Relaxed structures: amorphous SiO2/HfO2 with an oxide layer of 50% Ge and 50% V

Each slab has the added oxide between SiO2 below and HfO2 above. Learned potentials melted, quenched and relaxed it. DFT then relaxed only its middle, for up to 12 steps.

A slab (Ge4Hf24O114Si24V4), relaxed in r2SCAN:
170
Lattice="10.5 0 0 0 10.5 0 0 0 30" pbc="T T F"
O 3.967 4.629 5.404
O 3.258 1.998 5.639
O 1.226 3.705 5.695
O 4.621 7.228 5.737
Si 2.859 3.557 5.999
O 6.643 5.344 6.067
Si 5.016 5.669 6.151
O 9.304 4.615 6.447
O 6.356 9.007 6.401
O 9.648 1.973 6.467
O 8.404 7.239 6.505
O 3.869 9.921 6.456
O 8.76 9.915 6.628
Si 10.417 3.417 6.678
Si 4.815 8.59 6.671
Si 8.084 5.656 6.832
Si 3.644 0.997 6.886
Si 7.81 8.662 7.033
Si 8.967 0.831 7.416
O 5.014 1.647 7.474
O 2.965 3.715 7.61
O 4.716 5.544 7.729
O 2.458 1.23 8.028
O 7.546 1.38 7.974
O 0.539 3.223 8.196
O 4.599 8.04 8.2
O 2.336 6.853 8.384
O 8.011 5.58 8.46
Si 6.07 1.26 8.621
Si 2.073 2.758 8.562
Si 3.93 6.607 8.626
O 9.85 0.458 8.71
O 7.625 8.585 8.666
O 5.637 10.237 8.99
O 10.43 6.488 9.184
O 0.984 8.976 9.276
Si 1.243 7.377 9.468
Si 9.057 5.813 9.644
Si 6.578 9.155 9.753
O 5.971 2.192 9.921
Si 0.179 10.235 9.959
O 2.194 3.104 10.12
O 4.067 6.053 10.137
O 9.411 4.373 10.243
O 1.148 0.861 10.635
O 5.826 8.005 10.596
O 8.393 6.752 10.768
O 7.328 10.044 10.883
O 1.83 7.068 10.979
Si 1.425 2.298 11.322
O 9.974 9.637 11.326
Si 6.239 2.519 11.476
Si 3.193 6.323 11.476
O 7.745 3.044 11.66
Si 9.174 3.796 11.727
O 0.038 2.908 11.93
O 5.05 3.527 11.897
Si 5.648 7.735 12.193
O 2.88 4.958 12.282
Si 8.341 6.563 12.372
Si 6.86 10.327 12.419
O 6.087 1.234 12.46
O 2.579 2.363 12.474
O 4.139 7.223 12.45
Si 3.645 3.583 12.692
O 8.984 5.105 12.709
O 6.755 6.676 12.751
O 5.867 9.158 12.936
Si 9.539 9.363 12.882
O 9.165 7.781 13.037
O 8.234 10.283 13.251
O 2.967 9.613 13.921
O 8.904 2.599 14.005
O 0.046 9.749 14.094
O 4.057 3.609 14.268
O 2.349 7.082 14.959
V 3.038 8.722 15.212
V 9.528 3.009 15.395
O 9.832 4.741 15.439
O 2.907 1.612 15.451
O 4.572 5.861 15.686
O 0.27 1.821 15.78
V 3.505 3.01 15.836
Hf 0.169 10.376 15.954
O 2.216 4.331 16.053
O 4.557 8.802 16.099
O 5.897 0.537 16.224
O 7.344 5.433 16.206
Ge 2.827 5.963 16.208
O 9.305 7.533 16.4
O 1.877 9.301 16.438
O 8.293 2.559 16.635
Ge 9.049 5.835 16.621
O 8.7 10.262 16.608
O 5.348 3.455 16.659
V 5.722 5.189 16.75
Ge 7.429 0.963 16.866
Ge 5.089 9.811 17.476
O 3.274 2.739 17.719
O 2.59 6.574 17.843
O 9.602 4.961 18.076
Hf 8.677 8.538 18.135
O 0.256 10.012 18.097
O 5.081 5.719 18.194
O 6.7 9.523 18.25
O 4.546 0.765 18.441
O 7.582 6.936 18.392
O 7.161 1.596 18.542
Hf 1.725 8.523 18.574
O 3.769 8.999 18.625
O 0.052 2.242 18.714
O 10.445 7.538 18.738
Hf 5.135 2.798 18.776
Hf 8.662 3.199 19.004
Hf 1.877 3.109 19.052
O 6.774 4.068 19.072
O 3.866 3.983 19.793
O 1.491 4.816 19.824
O 8.822 9.829 19.823
Hf 0.036 0.53 19.949
Hf 3.541 5.958 19.881
Hf 7.117 5.923 20.028
Hf 10.363 5.993 20.021
O 1.758 9.823 20.133
Hf 6.988 0.212 20.154
Hf 3.775 10.485 20.209
O 8.882 4.578 20.407
O 1.962 7.205 20.396
O 1.956 1.789 20.476
O 5.357 1.756 20.531
O 8.794 1.794 20.527
O 5.302 6.734 20.529
O 8.727 7.12 20.626
O 5.437 9.622 20.672
O 0.08 0.648 22.177
O 3.585 0.648 22.182
O 7.082 0.65 22.18
O 0.083 5.898 22.178
O 3.584 5.899 22.181
O 7.078 5.899 22.182
O 0.084 3.174 22.373
O 3.586 3.175 22.373
O 7.079 3.176 22.375
O 0.083 8.425 22.373
O 3.585 8.425 22.374
O 7.081 8.427 22.372
Hf 1.835 2.06 22.661
Hf 5.332 2.058 22.665
Hf 8.832 2.06 22.662
Hf 1.833 7.311 22.659
Hf 5.333 7.308 22.663
Hf 8.832 7.311 22.662
Hf 0.084 4.645 23.761
Hf 3.585 4.645 23.764
Hf 7.082 4.644 23.766
Hf 0.084 9.898 23.762
Hf 3.585 9.895 23.765
Hf 7.083 9.896 23.764
O 1.829 0.691 24.135
O 5.337 0.689 24.14
O 8.835 0.69 24.137
O 1.83 5.939 24.131
O 5.333 5.938 24.139
O 8.835 5.936 24.132
O 1.836 3.497 24.188
O 5.331 3.495 24.196
O 8.832 3.495 24.188
O 1.835 8.749 24.186
O 5.334 8.746 24.192
O 8.832 8.747 24.188

A slab (Ge4Hf24O114Si24V4), relaxed in r2SCAN:
170
Lattice="10.5 0 0 0 10.5 0 0 0 29" pbc="T T F"
O 4.016 4.548 5.042
O 9.2 5.596 5.113
O 5.059 8.904 5.122
O 6.581 5.103 5.247
O 1.372 5.433 5.161
O 3.246 7.139 5.221
O 7.426 7.683 5.287
O 5.934 2.507 5.405
O 7.062 10.428 5.359
O 8.515 2.015 5.508
O 2.529 9.743 5.5
Si 2.9 5.617 5.629
O 0.161 3.307 5.681
Si 5.436 4.038 5.713
Si 7.759 6.128 5.696
O 0.315 0.647 5.811
Si 0.003 4.905 5.835
Si 3.629 8.592 5.793
Si 6.535 8.962 5.788
Si 7.073 1.446 5.939
Si 9.963 1.967 6.211
Si 1.467 10.311 6.584
O 2.767 3.144 7.131
O 5.168 4.098 7.328
O 2.956 5.472 7.254
O 7.894 6.068 7.307
O 0.84 8.974 7.303
O 10.377 5.223 7.433
O 3.792 8.636 7.429
O 6.391 8.9 7.427
O 7.075 1.338 7.557
O 2.117 0.875 7.658
O 9.82 1.981 7.831
O 5.305 6.587 7.788
O 4.625 1.343 8.137
Si 3.132 2.033 8.149
Si 4.356 5.309 8.052
Si 5.158 8.145 8.17
Si 9.157 5.873 8.286
Si 10.441 8.732 8.644
Si 6.049 1.353 8.806
O 9.608 7.365 8.768
O 9.436 10.019 8.787
Si 9.889 1.053 9.138
O 8.89 4.866 9.497
O 3.981 5.315 9.663
O 2.961 2.448 9.76
O 6.489 2.571 9.811
O 5.207 8.225 9.786
O 5.897 0.152 9.938
O 0.968 8.723 9.927
O 0.792 0.828 9.954
O 3.246 10.074 10.061
O 8.983 1.817 10.215
O 6.779 6.035 10.392
Si 1.68 10.067 10.448
Si 8.108 5.211 10.844
Si 7.66 2.384 10.917
Si 4.618 10.387 10.905
V 5.929 7.356 11.174
Si 3.216 2.474 11.339
Si 3.751 5.343 11.267
O 7.835 3.837 11.624
O 9.021 6.216 11.708
O 4.191 1.232 11.799
O 3.938 3.837 11.804
O 2.36 5.934 11.879
O 4.822 6.327 12.049
O 9.323 9.331 12.019
O 7.392 1.285 12.076
O 7.097 7.998 12.057
O 4.779 9.354 12.149
O 1.682 10.194 12.106
O 1.858 2.311 12.237
V 9.393 7.658 12.601
Ge 8.601 0.265 12.803
Si 1.172 1.035 12.956
O 10.071 1.23 13.028
O 0.509 7.271 13.009
Si 2.019 6.643 13.315
O 2.837 7.996 13.622
Hf 3.532 9.75 13.727
O 8.687 7.558 14.092
O 7.568 10.208 14.084
O 1.92 0.635 14.376
O 2.168 5.698 14.613
O 9.662 5.511 15.289
O 4.404 9.564 15.429
O 9.87 10.431 15.439
O 0.622 2.939 15.643
Ge 8.155 10.233 15.722
V 9.445 7.214 15.775
O 4.683 6.7 15.925
O 0.396 7.956 15.863
O 8.017 8.492 16.236
Hf 0.672 1.039 16.3
Ge 0.015 4.38 16.34
Hf 3.087 5.685 16.434
O 7.549 1.172 16.465
O 3.924 3.835 16.781
Hf 4.638 8.301 16.967
O 1.205 5.26 17.265
O 2.716 7.745 17.331
O 9.248 4.115 17.584
O 9.444 6.837 17.625
O 1.661 10.269 17.559
O 9.848 1.571 17.722
O 6.375 4.106 17.767
O 6.243 9.482 17.763
Hf 7.812 2.56 17.898
Hf 0.817 8.213 18.028
O 5.709 1.751 18.235
V 4.492 3.049 18.203
O 9.571 9.318 18.152
O 5.941 7.044 18.264
Hf 7.765 8.088 18.313
O 3.194 2.015 18.532
O 3.478 5.706 18.703
Hf 6.247 5.33 19.296
Hf 9.564 5.304 19.273
Hf 6.133 0.108 19.378
Hf 2.406 0.328 19.425
Hf 9.743 0.384 19.414
O 7.904 1.312 19.463
O 0.812 6.71 19.5
Ge 2.079 5.465 19.625
O 7.977 6.511 19.625
O 4.279 9.796 19.713
O 4.692 3.834 19.791
O 7.955 4.012 19.803
O 0.876 4.189 19.843
O 1.013 9.275 19.822
O 0.867 1.383 19.933
O 7.707 9.299 19.908
O 2.61 5.223 21.482
O 6.112 5.224 21.481
O 9.61 5.223 21.481
O 2.609 10.475 21.494
O 6.112 10.474 21.491
O 9.608 10.475 21.496
O 2.61 2.694 21.681
O 6.107 2.695 21.682
O 9.608 2.696 21.683
O 2.61 7.949 21.686
O 6.108 7.948 21.685
O 9.61 7.948 21.686
Hf 0.86 3.809 21.963
Hf 4.359 3.808 21.965
Hf 7.858 3.81 21.964
Hf 0.86 9.063 21.978
Hf 4.36 9.061 21.976
Hf 7.859 9.062 21.977
Hf 2.609 1.226 23.076
Hf 6.109 1.223 23.075
Hf 9.608 1.227 23.077
Hf 2.609 6.471 23.068
Hf 6.108 6.471 23.068
Hf 9.609 6.47 23.068
O 0.859 5.175 23.438
O 4.36 5.175 23.438
O 7.862 5.176 23.438
O 4.363 10.427 23.45
O 0.859 2.371 23.493
O 4.357 2.369 23.496
O 7.857 2.371 23.494
O 0.859 7.615 23.497
O 4.358 7.615 23.498
O 7.857 7.616 23.497
O 0.86 10.429 23.453
O 7.857 10.428 23.452

A slab (Ge4Hf24O114Si24V4), relaxed in r2SCAN:
170
Lattice="10.5 0 0 0 10.5 0 0 0 30" pbc="T T F"
O 6.726 3.791 5.398
O 4.233 2.712 5.468
O 1.91 1.123 5.857
O 9.252 4.657 5.894
Si 5.255 3.833 6.083
O 4.84 5.424 6.062
O 0.233 6.815 6.211
O 0.331 9.541 6.233
Si 3.357 1.663 6.384
Si 7.985 3.82 6.426
O 4.16 0.255 6.612
O 8.288 2.269 6.744
O 8.543 8.26 6.686
Si 10.364 5.351 6.849
Si 10.164 8.204 6.846
Si 1.011 0.326 6.959
O 1.026 4.237 6.992
O 6.202 9.382 7.085
O 4.175 7.852 7.218
Si 4.406 6.244 7.427
Si 4.647 9.438 7.465
O 10.489 1.35 7.664
O 2.946 2.609 7.665
O 5.408 3.419 7.679
Si 7.622 9.087 7.739
O 7.623 4.59 7.816
O 3.037 5.492 7.818
Si 8.918 1.454 7.982
Si 2.288 4.052 7.993
O 8.337 10.475 8.076
O 1.908 10.267 8.183
O 9.9 5.67 8.381
O 10.433 8.205 8.46
O 5.475 5.844 8.636
Si 6.268 4.406 8.669
O 4.267 9.809 9.006
O 7.386 8.302 9.124
O 8.599 2.178 9.38
Si 10.288 6.881 9.387
Si 2.867 10.472 9.474
O 1.863 3.863 9.571
O 3.527 1.331 10.129
O 6.54 3.773 10.1
O 1.133 6.809 10.261
Si 7.388 2.429 10.464
O 9.073 6.949 10.455
Si 8.31 8.372 10.491
O 9.542 9.48 10.528
O 6.276 1.233 10.555
O 2.044 9.731 10.661
Si 4.772 1.137 11.198
Si 1.615 3.895 11.168
O 10.396 1.424 11.427
O 0.009 3.947 11.496
O 2.327 5.195 11.811
Si 1.709 6.671 11.767
V 0.022 10.254 11.798
O 8.136 2.702 11.858
O 7.508 8.614 11.851
O 4.507 10.18 11.909
O 2.971 7.648 12.027
O 2.188 2.728 12.139
Si 9.711 2.716 12.203
Ge 2.991 9.369 12.22
O 4.699 2.281 12.339
O 0.538 6.887 12.889
O 9.578 10.04 13.022
O 1.594 10.183 12.993
Si 3.387 2.637 13.237
V 7.439 8.25 13.6
O 5.702 8.246 13.692
O 9.879 2.534 13.778
O 8.014 6.72 13.908
O 3.684 4.003 14.038
O 3.297 9.092 14.24
O 3.106 1.439 14.29
Si 0.351 6.413 14.459
O 9.834 5.115 14.713
O 4.076 6.518 14.702
Si 4.502 8.053 14.739
Ge 2.167 0.014 14.802
O 8.054 9.221 14.807
O 1.737 5.732 14.866
Si 3.225 5.192 15.019
O 7.419 4.088 15.088
Ge 10.284 3.408 15.232
O 10.391 7.61 15.389
O 1.46 3.111 15.512
V 7.883 5.525 15.521
O 0.581 10.36 15.491
O 6.396 6.341 15.875
O 4.939 8.588 16.19
Hf 9.63 9.252 16.346
O 2.889 0.254 16.505
O 3.431 4.634 16.565
O 9.422 3.052 16.663
Hf 2.549 2.331 17.034
O 8.596 5.477 17.175
O 8.162 8.028 17.161
O 8.637 0.268 17.314
O 3.003 7.257 17.537
Hf 6.282 7.541 17.455
Hf 3.437 9.18 17.758
O 4.231 2.382 17.987
Ge 3.604 5.684 18.015
O 1.097 2.613 18.289
O 10.412 8.569 18.274
O 5.329 5.884 18.394
Hf 9.549 3.874 18.484
O 0.208 5.546 18.601
O 5.237 9.006 18.582
Hf 9.184 6.966 18.695
V 8.125 0.831 18.841
O 6.641 1.585 18.793
O 2.29 9.929 19.1
O 2.84 4.864 19.302
O 9.259 2.033 19.39
O 7.271 7.349 19.392
O 8.138 4.911 19.606
Hf 4.795 2.06 19.851
O 7.951 9.974 19.891
Hf 0.95 8.904 20.153
Hf 0.985 1.949 20.266
O 2.893 1.926 20.251
Hf 6.352 5.535 20.283
Hf 1.325 5.679 20.326
O 2.237 7.408 20.338
Hf 6.215 9.036 20.379
O 10.158 7.204 20.616
O 0.223 3.813 20.671
O 5.289 3.848 20.666
O 0.157 0.188 20.789
O 5.149 0.21 20.753
O 5.303 7.239 20.863
O 1.168 2.017 22.427
O 6.418 2.019 22.426
O 1.166 5.507 22.428
O 6.417 5.51 22.428
O 1.164 9.008 22.424
O 6.414 9.013 22.422
O 3.89 2.01 22.627
O 9.139 2.011 22.62
O 3.888 5.507 22.627
O 9.138 5.51 22.624
O 3.886 9.005 22.62
O 9.137 9.011 22.614
Hf 5 0.257 22.908
Hf 10.252 0.261 22.906
Hf 5.005 3.759 22.914
Hf 10.255 3.76 22.91
Hf 5 7.257 22.91
Hf 10.251 7.26 22.907
Hf 2.416 2.007 24.014
Hf 7.666 2.009 24.01
Hf 2.414 5.505 24.015
Hf 7.666 5.51 24.013
Hf 2.413 9.004 24.011
Hf 7.665 9.009 24.006
O 1.118 0.261 24.38
O 3.558 0.252 24.433
O 6.369 0.263 24.38
O 8.81 0.257 24.431
O 1.121 3.76 24.388
O 3.564 3.755 24.44
O 6.372 3.763 24.389
O 8.813 3.758 24.434
O 1.117 7.257 24.383
O 3.559 7.257 24.438
O 6.37 7.264 24.381
O 8.81 7.263 24.432

A slab (Ge4Hf24O114Si24V4), relaxed in r2SCAN:
170
Lattice="10.5 0 0 0 10.5 0 0 0 30" pbc="T T F"
O 2.177 1.953 5.109
O 4.917 3.121 5.371
O 10.025 1.533 5.527
O 7.594 2.522 5.623
O 1.139 9.95 5.629
O 7.888 10.375 5.756
Si 1.027 1.058 5.887
Si 3.613 2.255 5.882
O 4.228 0.771 6.056
Si 8.544 1.323 6.172
Si 6.32 3.353 6.208
O 6.665 4.953 6.215
O 7.317 7.693 6.153
O 0.892 7.412 6.367
O 9.104 5.886 6.489
O 3.289 8.769 6.507
O 0.946 4.78 6.71
Si 1.653 8.799 6.676
Si 7.544 6.204 6.795
Si 7.343 9.203 6.756
Si 0.102 6.146 7.017
Si 4.272 9.977 7.025
O 5.803 9.532 7.148
O 3.107 3.1 7.182
O 1.308 1.248 7.493
O 6.145 2.661 7.686
Si 2.081 4.221 7.717
O 8.712 1.345 7.816
O 8.376 9.32 8.036
O 3.034 5.487 8.073
O 1.35 9.315 8.218
O 3.615 0.023 8.41
O 7.179 6.339 8.374
Si 2.012 0.276 8.604
O 10.498 6.438 8.597
Si 8.544 0.18 8.94
O 5.336 4.521 9.088
Si 5.835 3.005 9.245
O 1.522 3.788 9.214
Si 4.11 5.53 9.269
O 4.789 6.976 9.327
Si 6.377 6.918 9.674
O 9.883 0.044 9.812
O 7.228 0.35 9.906
O 4.649 2.167 9.969
O 6.748 8.429 10.003
O 2.239 0.888 10.094
O 7.202 2.981 10.114
Si 10.422 6.747 10.179
O 4.679 10.11 10.517
Si 1.889 4.518 10.634
O 3.398 5.077 10.633
Si 3.8 0.96 10.662
O 8.979 6.297 10.712
O 0.22 8.254 10.665
Si 6.242 9.777 10.704
O 0.978 5.801 10.901
O 6.545 6.121 11.102
Si 10.143 9.666 11.167
O 9.479 2.235 11.461
Si 7.921 2.747 11.55
Si 7.947 5.783 11.826
O 1.782 3.593 11.95
O 8.781 9.538 12.009
O 0.691 0.054 12.076
O 8.009 4.224 12.196
O 3.627 1.223 12.28
O 6.303 9.732 12.322
O 7.157 1.713 12.518
Ge 10.383 1.45 12.752
Ge 7.669 0.066 13.043
O 8.371 6.425 13.298
Si 1.407 3.877 13.502
O 0.406 5.193 13.603
O 1.195 8.027 13.575
O 3.546 9.279 13.791
V 3.556 0.442 13.866
O 9.232 0.733 13.875
O 0.511 2.586 13.875
V 9.428 5.589 14.442
O 2.662 3.915 14.512
O 1.979 0.459 14.551
V 1.746 9.042 14.65
O 7.357 10.296 14.789
O 8.7 4.193 14.939
O 4.744 1.004 14.986
O 10.368 9.313 15.445
V 9.153 10.421 15.675
O 9.559 6.523 15.897
O 2.454 8.254 15.979
O 0.575 4.269 16.187
O 9.982 1.266 16.254
Ge 2.296 3.995 16.263
Hf 6.186 0.694 16.384
Hf 9.434 3.158 16.669
O 3.366 5.189 16.895
O 7.502 2.351 17.002
O 5.492 9.38 16.979
O 2.499 2.411 17.086
O 8.026 10.095 17.063
Si 8.963 6.298 17.432
O 7.605 7.103 17.463
Hf 3.621 8.592 17.589
O 8.801 4.714 17.843
O 5.41 1.384 18.092
O 3.181 10.276 18.35
O 0.097 2.966 18.429
Hf 6.942 8.721 18.355
Ge 1.541 1.893 18.466
O 0.573 0.43 18.624
O 10.003 6.734 18.605
O 5.016 7.4 18.675
Hf 3.748 5.459 18.842
O 2.475 7.41 18.785
Hf 6.639 2.796 18.918
O 5.426 4.324 18.897
O 2.005 4.65 19.289
O 8.596 9.255 19.477
Hf 10.489 4.734 19.563
O 5.787 9.694 19.812
Hf 4.222 0.527 19.915
O 2.435 1.894 19.994
O 8.637 1.969 20.022
Hf 9.802 0.236 20.056
O 5.561 2 20.382
O 7.131 7.441 20.358
Hf 9.176 7.419 20.479
O 8.826 5.372 20.61
Hf 1.954 7.89 20.657
Hf 5.217 7.92 20.707
O 3.813 6.334 20.84
O 0.243 8.908 20.755
O 0.585 6.296 20.864
O 3.543 9.145 20.883
O 0.322 3.642 21.457
O 7.215 3.716 21.692
O 0.103 1.052 21.849
O 3.795 3.658 21.769
O 3.782 1.108 21.968
O 7.329 1.217 22.11
Hf 2.115 2.622 22.058
Hf 8.901 2.599 22.105
Hf 5.565 2.651 22.27
O 2.036 7.057 22.572
O 5.538 7.056 22.567
O 9.05 7.053 22.571
Hf 0.308 5.519 22.77
Hf 3.808 5.522 22.769
Hf 7.312 5.52 22.769
O 2.041 9.627 23.249
O 5.546 9.629 23.237
O 2.057 4.534 23.267
O 5.558 4.536 23.266
O 9.056 4.53 23.276
O 9.041 9.623 23.252
Hf 0.287 0.226 23.796
Hf 3.788 0.228 23.786
Hf 7.289 0.228 23.797
O 2.046 1.564 23.951
O 5.545 1.564 23.953
O 9.048 1.56 23.969
Hf 2.043 7.959 24.378
Hf 5.544 7.964 24.372
Hf 9.047 7.956 24.379
O 0.298 6.705 24.516
O 3.797 6.709 24.51
O 7.298 6.711 24.507
O 0.293 9.146 25.097
O 7.287 9.149 25.098
O 3.799 9.15 25.089

A slab (Ge4Hf24O114Si24V4), relaxed in r2SCAN:
170
Lattice="10.5 0 0 0 10.5 0 0 0 30" pbc="T T F"
O 7.251 0.693 5.449
O 4.544 0.043 5.532
O 0.292 7.362 5.479
O 1.915 9.595 5.604
O 9.718 9.804 5.564
O 3.735 7.748 5.674
O 5.562 2.706 5.922
O 0.119 4.393 5.897
Si 0.486 8.895 6.049
Si 5.759 1.071 6.086
Si 3.477 9.357 6.054
Si 8.717 0.44 6.18
O 9.642 1.796 6.179
O 4.323 5.068 6.179
Si 0.344 5.976 6.376
Si 3.5 6.407 6.636
Si 5.507 4.121 6.794
Si 10.071 3.192 6.891
O 6.832 5.11 6.926
O 1.92 6.02 6.853
O 9.479 6.137 7.305
O 5.866 0.78 7.682
O 8.721 3.647 7.656
O 0.529 8.757 7.683
O 3.595 9.379 7.683
O 8.28 10.356 7.652
Si 8.234 5.179 7.793
O 0.654 3.058 8.107
O 4.152 6.838 8.063
O 6.113 8.684 8.068
O 5.189 3.599 8.302
Si 6.819 10.139 8.335
Si 4.563 8.34 8.487
O 0.574 0.648 8.679
O 2.986 1.947 8.652
Si 1.399 1.999 9.041
Si 0.458 9.596 9.055
Si 3.998 3.083 9.283
O 8.229 5.398 9.397
O 3.017 4.354 9.622
O 9.654 8.998 9.832
O 6.882 10.305 9.943
O 4.276 8.641 10.01
O 1.631 9.527 10.191
O 0.435 5.192 10.263
O 1.298 2.68 10.54
O 4.708 2.404 10.579
Si 9.328 5.362 10.618
Si 1.744 4.274 10.658
Ge 6.474 2.311 10.977
O 9.03 6.79 11.308
Si 9.425 8.345 11.322
O 8.991 4.109 11.576
Si 4.261 8.344 11.583
Si 6.832 9.962 11.566
O 4.173 6.743 11.727
Si 1.488 9.5 11.816
O 8.247 9.26 11.973
O 2.395 4.726 12.072
O 0.345 8.389 12.107
O 5.681 8.938 12.077
O 6.518 0.925 12.169
O 2.989 9.097 12.304
O 0.841 0.325 12.522
Si 3.536 5.67 12.778
Si 8.92 3.628 13.131
O 9.345 2.043 13.217
O 4.784 4.743 13.311
O 7.352 3.869 13.546
Si 10.361 0.865 13.735
O 9.983 4.54 13.946
O 2.841 6.582 13.888
Si 6.17 4.791 14.172
O 6.67 6.324 14.366
O 9.738 7.231 14.372
O 9.606 10.138 14.505
O 3.529 1.284 14.663
O 0.844 1.564 14.818
Ge 10.253 5.719 15.26
Ge 9.168 8.631 15.289
O 7.428 8.75 15.444
Hf 2.739 7.711 15.506
O 4.619 8.031 15.48
O 2.127 9.627 15.524
V 2.3 0.9 15.571
Ge 6.254 7.468 15.649
O 5.885 4.244 15.681
O 1.404 5.92 15.892
O 10.059 4.279 16.658
O 9.361 6.086 16.823
O 9.839 8.284 16.929
O 2.405 1.925 17.055
O 3.511 4.505 17.209
O 6.234 6.724 17.206
V 5.178 4.049 17.259
O 5.341 2.422 17.543
Hf 1.464 4.423 17.47
O 2.517 7.53 17.56
O 10.135 1.735 18.296
Hf 9.597 7.144 18.664
O 4.738 8.609 18.729
O 5.826 4.625 18.761
O 0.778 5.738 18.859
O 7.895 8.311 18.899
O 1.535 10.488 18.925
Hf 2.765 1.552 19.001
V 3.388 7.665 18.993
O 4.555 0.534 19.094
O 7.903 2.994 19.111
O 1.648 3.335 19.229
O 8.147 5.841 19.168
Hf 6.384 6.958 19.188
O 7.836 0.581 19.296
O 4.265 6.281 19.438
Hf 6.074 1.983 19.549
V 9.217 1.827 19.567
O 4.129 2.842 19.962
O 10.035 8.477 20.202
O 2.739 8.417 20.45
Hf 8.048 9.529 20.522
Hf 8.031 4.448 20.64
Hf 1.05 9.755 20.623
Hf 4.618 9.776 20.647
O 9.805 3.179 20.68
Hf 0.901 4.618 20.658
Hf 4.634 4.589 20.685
O 6.248 8.5 20.745
O 9.807 0.483 20.973
O 2.792 0.513 21.115
O 6.165 0.551 21.133
O 6.347 3.292 21.067
O 6.346 5.818 21.079
O 2.731 5.332 21.161
O 9.773 5.719 21.162
O 1.034 4.568 22.772
O 4.533 4.566 22.77
O 8.031 4.568 22.773
O 1.035 9.819 22.769
O 4.532 9.815 22.77
O 8.031 9.818 22.767
O 1.034 1.845 22.965
O 4.532 1.842 22.965
O 8.032 1.844 22.964
O 1.032 7.093 22.963
O 4.532 7.09 22.965
O 8.032 7.093 22.964
Hf 2.782 0.728 23.256
Hf 6.282 0.728 23.255
Hf 9.782 0.73 23.252
Hf 2.781 5.977 23.253
Hf 6.281 5.977 23.256
Hf 9.781 5.979 23.256
Hf 1.034 3.313 24.356
Hf 4.533 3.312 24.354
Hf 8.033 3.313 24.355
Hf 1.034 8.563 24.352
Hf 4.533 8.561 24.354
Hf 8.033 8.563 24.351
O 2.783 4.604 24.726
O 6.28 4.604 24.728
O 9.782 4.607 24.728
O 2.782 9.854 24.727
O 6.283 9.854 24.727
O 9.782 9.856 24.721
O 2.783 2.163 24.782
O 6.283 2.163 24.781
O 9.782 2.165 24.78
O 2.781 7.413 24.778
O 6.283 7.413 24.78
O 9.782 7.416 24.779
